Relaxed structures from a DFT study of the etch step (*O)3SiH + HF(g) → (*O)2SiHF + *OH (HF breaking the Si-O back bond) on α-cristobalite SiO2(101) with 4.9 Si-H per nm²

They can include metastable forms, forms that only their symmetry keeps from distorting, and reference structures, such as a clean host or a free molecule. Many lattices were held, and may come from another functional. Learned potentials proposed many of the starting structures, and made any amorphous part.

A slab (1 F, 17 H, 56 O and 32 Si atoms), relaxed in r2SCAN+rVV10 with the first 40 atoms held:
106
Lattice="12.8567 0 0 -2.0524 12.6918 0 0 0 22.5" pbc="T T F"
H 7.08 2.814 6
H 3.353 5.987 6
H -0.375 9.16 6
H 8.755 12.333 6
H 1.73 0.184 6.474
H 10.859 3.357 6.474
H 7.132 6.53 6.474
H 3.405 9.703 6.474
O 5.86 1.102 7.332
O 2.133 4.275 7.332
O 11.262 7.448 7.332
O 7.535 10.621 7.332
Si 6.589 2.542 7.355
Si 2.862 5.715 7.355
Si -0.866 8.888 7.355
Si 8.264 12.061 7.355
Si 2.254 0.295 7.843
O 9.267 0.518 7.774
Si 11.383 3.467 7.843
O 5.539 3.691 7.774
Si 7.656 6.64 7.843
O 1.812 6.864 7.774
Si 3.929 9.813 7.843
O 10.941 10.037 7.774
O 0 2.816 7.898
O 9.129 5.989 7.898
O 5.402 9.162 7.898
O 1.675 12.335 7.898
Si 5.232 0.017 8.345
O 2.383 1.84 8.29
Si 1.505 3.19 8.345
O 11.512 5.013 8.29
Si 10.634 6.363 8.345
O 7.785 8.186 8.29
Si 6.907 9.536 8.345
O 4.058 11.358 8.29
O 7.806 2.577 8.414
O 4.078 5.75 8.414
O 0.351 8.923 8.414
O 9.481 12.096 8.414
Si 9.104 1.721 8.843
Si 5.377 4.893 8.847
Si 1.649 8.066 8.845
Si 10.779 11.238 8.845
O 10.41 2.671 8.868
O 6.681 5.848 8.866
O 2.954 9.02 8.866
O -0.773 12.192 8.867
O 5.264 0.645 9.835
O 1.535 3.811 9.838
O 10.672 6.997 9.832
O 6.951 10.159 9.836
O 8.895 1.13 10.334
O 5.176 4.3 10.331
O 1.441 7.474 10.33
O 10.567 10.646 10.33
Si 4.683 0.381 11.316
O 0.195 2.122 11.326
Si 0.961 3.548 11.322
O 9.339 5.291 11.294
Si 10.094 6.719 11.312
O 5.594 8.488 11.329
Si 6.381 9.897 11.32
O 1.878 11.643 11.317
O 3.655 1.554 11.722
O -0.073 4.722 11.719
O 9.055 7.888 11.717
O 5.37 11.099 11.704
Si 9.504 1.317 11.815
Si 5.775 4.47 11.825
Si 2.04 7.637 11.823
Si -1.687 10.805 11.821
O 10.952 0.62 11.927
O 7.242 3.804 11.915
O 3.506 6.967 11.91
O -0.22 10.138 11.904
O 9.65 2.862 12.249
O 5.922 6.03 12.231
O 2.193 9.194 12.239
O -1.543 12.36 12.242
Si 5.014 7.365 12.348
Si 1.288 10.534 12.343
O 5.885 0.401 12.402
Si 12.47 1.013 12.354
O 2.157 3.573 12.409
Si 8.748 4.212 12.357
O 11.288 6.746 12.403
O 7.571 9.917 12.412
Si 3.485 2.738 12.826
O 4.771 3.716 12.837
Si -0.248 5.903 12.823
O 1.043 6.881 12.839
Si 8.891 9.064 12.825
O 10.18 10.042 12.84
Si 5.151 12.254 12.813
O 8.481 0.588 12.862
H 12.52 1.523 13.731
H 8.821 4.772 13.708
H 5.06 7.874 13.725
H 1.334 11.049 13.718
H 8.18 1.704 14.163
H 3.312 2.184 14.17
H -0.422 5.352 14.168
H 8.716 8.512 14.17
H 4.997 11.705 14.162
F 7.93 2.379 14.765

A slab (1 F, 17 H, 56 O and 32 Si atoms), relaxed in r2SCAN+rVV10 with the first 40 atoms held:
106
Lattice="12.8567 0 0 -2.0524 12.6918 0 0 0 22.5" pbc="T T F"
H 7.08 2.814 6
H 3.353 5.987 6
H -0.375 9.16 6
H 8.755 12.333 6
H 1.73 0.184 6.474
H 10.859 3.357 6.474
H 7.132 6.53 6.474
H 3.405 9.703 6.474
O 5.86 1.102 7.332
O 2.133 4.275 7.332
O 11.262 7.448 7.332
O 7.535 10.621 7.332
Si 6.589 2.542 7.355
Si 2.862 5.715 7.355
Si -0.866 8.888 7.355
Si 8.264 12.061 7.355
Si 2.254 0.295 7.843
O 9.267 0.518 7.774
Si 11.383 3.467 7.843
O 5.539 3.691 7.774
Si 7.656 6.64 7.843
O 1.812 6.864 7.774
Si 3.929 9.813 7.843
O 10.941 10.037 7.774
O 0 2.816 7.898
O 9.129 5.989 7.898
O 5.402 9.162 7.898
O 1.675 12.335 7.898
Si 5.232 0.017 8.345
O 2.383 1.84 8.29
Si 1.505 3.19 8.345
O 11.512 5.013 8.29
Si 10.634 6.363 8.345
O 7.785 8.186 8.29
Si 6.907 9.536 8.345
O 4.058 11.358 8.29
O 7.806 2.577 8.414
O 4.078 5.75 8.414
O 0.351 8.923 8.414
O 9.481 12.096 8.414
Si 9.105 1.719 8.846
Si 5.375 4.893 8.843
Si 1.649 8.065 8.846
Si 10.779 11.238 8.846
O 10.409 2.674 8.866
O 6.682 5.844 8.87
O 2.954 9.019 8.867
O -0.773 12.193 8.867
O 5.273 0.647 9.832
O 1.543 3.822 9.833
O 10.675 6.992 9.834
O 6.935 10.16 9.837
O 8.905 1.125 10.33
O 5.156 4.297 10.331
O 1.446 7.468 10.332
O 10.578 10.642 10.331
Si 4.741 0.335 11.321
Si 1.033 3.531 11.333
O 9.432 5.238 11.319
Si 10.141 6.688 11.326
O 5.681 8.411 11.323
Si 6.399 9.862 11.33
O 1.956 11.588 11.312
O 0.33 2.079 11.359
O 11.027 0.612 11.839
Si 9.542 1.25 11.812
O 3.675 1.473 11.752
O 7.297 3.788 11.818
Si 5.824 4.43 11.792
O -0.026 4.661 11.781
Si 2.075 7.606 11.815
O 9.079 7.823 11.761
Si -1.649 10.771 11.815
O 5.339 10.994 11.776
O 3.544 6.939 11.863
O -0.176 10.11 11.86
Si 12.521 0.977 12.346
O 9.677 2.795 12.27
Si 8.794 4.148 12.339
O 5.924 5.964 12.281
Si 5.043 7.325 12.342
O 2.225 9.153 12.261
Si 1.326 10.498 12.332
O -1.501 12.316 12.269
O 5.957 0.391 12.381
O 2.286 3.601 12.363
O 11.359 6.735 12.388
O 7.623 9.898 12.386
O 8.591 0.436 12.822
Si 3.537 2.684 12.818
O 4.916 3.567 12.842
Si -0.2 5.878 12.844
O 1.108 6.829 12.846
Si 8.923 9.037 12.831
O 10.236 9.983 12.832
Si 5.203 12.219 12.844
H 12.517 1.484 13.726
H 8.788 4.683 13.705
H 5.059 7.846 13.715
H 1.34 11.027 13.703
H 6.126 2.783 13.964
H 3.338 2.185 14.181
H -0.398 5.365 14.202
H 8.729 8.521 14.189
H 5.001 11.709 14.2
F 6.8 2.442 14.517

A slab (1 F, 17 H, 56 O and 32 Si atoms), relaxed in r2SCAN+rVV10 with the first 40 atoms held:
106
Lattice="12.8567 0 0 -2.0524 12.6918 0 0 0 22.5" pbc="T T F"
H 7.08 2.814 6
H 3.353 5.987 6
H -0.375 9.16 6
H 8.755 12.333 6
H 1.73 0.184 6.474
H 10.859 3.357 6.474
H 7.132 6.53 6.474
H 3.405 9.703 6.474
O 5.86 1.102 7.332
O 2.133 4.275 7.332
O 11.262 7.448 7.332
O 7.535 10.621 7.332
Si 6.589 2.542 7.355
Si 2.862 5.715 7.355
Si -0.866 8.888 7.355
Si 8.264 12.061 7.355
Si 2.254 0.295 7.843
O 9.267 0.518 7.774
Si 11.383 3.467 7.843
O 5.539 3.691 7.774
Si 7.656 6.64 7.843
O 1.812 6.864 7.774
Si 3.929 9.813 7.843
O 10.941 10.037 7.774
O 0 2.816 7.898
O 9.129 5.989 7.898
O 5.402 9.162 7.898
O 1.675 12.335 7.898
Si 5.232 0.017 8.345
O 2.383 1.84 8.29
Si 1.505 3.19 8.345
O 11.512 5.013 8.29
Si 10.634 6.363 8.345
O 7.785 8.186 8.29
Si 6.907 9.536 8.345
O 4.058 11.358 8.29
O 7.806 2.577 8.414
O 4.078 5.75 8.414
O 0.351 8.923 8.414
O 9.481 12.096 8.414
Si 9.104 1.719 8.845
Si 5.377 4.891 8.844
Si 1.652 8.069 8.845
Si 10.777 11.238 8.843
O 10.409 2.674 8.866
O 6.681 5.846 8.867
O 2.956 9.022 8.867
O -0.772 12.189 8.868
O 5.269 0.638 9.838
O 1.541 3.813 9.837
O 10.671 6.985 9.837
O 6.936 10.162 9.836
O 8.902 1.118 10.326
O 5.165 4.277 10.319
O 1.461 7.51 10.349
O 10.551 10.637 10.322
Si 4.721 0.333 11.323
O 0.254 2.07 11.309
Si 0.99 3.509 11.323
O 9.374 5.248 11.305
Si 10.113 6.685 11.322
O 5.664 8.42 11.315
Si 6.392 9.865 11.327
O 1.939 11.576 11.295
O -0.061 4.657 11.749
O 9.063 7.834 11.749
Si 9.519 1.256 11.814
O 3.657 1.469 11.754
Si 5.792 4.409 11.803
Si 2.06 7.609 11.844
O -0.207 10.101 11.83
Si -1.68 10.77 11.803
O 5.337 11.005 11.764
O 10.989 0.588 11.877
O 7.263 3.746 11.861
O 3.54 6.981 11.93
O 5.939 5.961 12.228
Si 12.495 0.974 12.334
O 9.671 2.806 12.25
Si 8.763 4.146 12.327
Si 1.268 10.529 12.329
O -1.519 12.316 12.25
O 5.921 0.363 12.403
O 2.2 3.539 12.394
O 11.321 6.711 12.397
Si 5.074 7.322 12.352
O 2.174 9.161 12.361
O 7.607 9.901 12.392
O 8.537 0.483 12.829
Si 3.507 2.68 12.829
O 4.815 3.632 12.823
Si -0.23 5.855 12.833
O 1.076 6.814 12.837
Si 8.906 9.036 12.831
O 10.218 9.986 12.833
Si 5.184 12.21 12.848
H 12.528 1.496 13.707
H 8.78 4.672 13.698
H 5.155 7.821 13.727
H 1.255 11.086 13.687
H 3.006 9.307 13.899
H 3.322 2.16 14.186
H -0.413 5.327 14.186
H 8.719 8.509 14.185
H 5.012 11.701 14.206
F 3.435 9.49 14.713

A slab (1 F, 17 H, 56 O and 32 Si atoms), relaxed in r2SCAN+rVV10 with the first 40 atoms held:
106
Lattice="12.8567 0 0 -2.0524 12.6918 0 0 0 22.5" pbc="T T F"
H 7.08 2.814 6
H 3.353 5.987 6
H -0.375 9.16 6
H 8.755 12.333 6
H 1.73 0.184 6.474
H 10.859 3.357 6.474
H 7.132 6.53 6.474
H 3.405 9.703 6.474
O 5.86 1.102 7.332
O 2.133 4.275 7.332
O 11.262 7.448 7.332
O 7.535 10.621 7.332
Si 6.589 2.542 7.355
Si 2.862 5.715 7.355
Si -0.866 8.888 7.355
Si 8.264 12.061 7.355
Si 2.254 0.295 7.843
O 9.267 0.518 7.774
Si 11.383 3.467 7.843
O 5.539 3.691 7.774
Si 7.656 6.64 7.843
O 1.812 6.864 7.774
Si 3.929 9.813 7.843
O 10.941 10.037 7.774
O 0 2.816 7.898
O 9.129 5.989 7.898
O 5.402 9.162 7.898
O 1.675 12.335 7.898
Si 5.232 0.017 8.345
O 2.383 1.84 8.29
Si 1.505 3.19 8.345
O 11.512 5.013 8.29
Si 10.634 6.363 8.345
O 7.785 8.186 8.29
Si 6.907 9.536 8.345
O 4.058 11.358 8.29
O 7.806 2.577 8.414
O 4.078 5.75 8.414
O 0.351 8.923 8.414
O 9.481 12.096 8.414
Si 9.104 1.721 8.843
Si 5.377 4.893 8.847
Si 1.649 8.066 8.845
Si 10.779 11.238 8.845
O 10.41 2.671 8.868
O 6.681 5.848 8.866
O 2.954 9.02 8.866
O -0.773 12.192 8.867
O 5.265 0.645 9.835
O 1.535 3.809 9.839
O 10.672 6.997 9.832
O 6.952 10.157 9.837
O 8.894 1.129 10.333
O 5.174 4.3 10.331
O 1.441 7.474 10.33
O 10.566 10.646 10.33
Si 4.682 0.38 11.315
O 0.192 2.12 11.327
Si 0.96 3.545 11.323
O 9.337 5.289 11.288
Si 10.092 6.717 11.311
O 5.589 8.488 11.33
Si 6.38 9.895 11.32
O 1.874 11.643 11.315
O 3.654 1.553 11.721
O -0.073 4.72 11.72
O 9.053 7.885 11.716
O 5.371 11.099 11.702
Si 9.501 1.316 11.815
Si 5.772 4.469 11.825
Si 2.037 7.637 11.823
Si -1.69 10.804 11.822
O 10.948 0.618 11.929
O 7.24 3.804 11.912
O 3.503 6.966 11.914
O -0.223 10.137 11.905
O 9.648 2.862 12.249
O 5.92 6.029 12.23
O 2.19 9.194 12.239
O -1.548 12.358 12.245
Si 5.012 7.364 12.349
Si 1.286 10.534 12.342
O 5.881 0.396 12.404
Si 12.467 1.011 12.356
O 2.154 3.568 12.412
Si 8.745 4.212 12.353
O 11.284 6.742 12.403
O 7.568 9.913 12.414
Si 3.484 2.735 12.828
O 4.768 3.717 12.836
Si -0.25 5.902 12.822
O 1.039 6.882 12.839
Si 8.888 9.061 12.825
O 10.178 10.039 12.84
Si 5.149 12.252 12.813
O 8.476 0.59 12.861
H 12.515 1.523 13.732
H 8.819 4.774 13.703
H 5.061 7.872 13.727
H 1.332 11.052 13.716
H 8.117 1.718 14.134
H 3.313 2.18 14.171
H -0.424 5.351 14.168
H 8.715 8.507 14.17
H 4.999 11.7 14.161
F 7.822 2.39 14.719
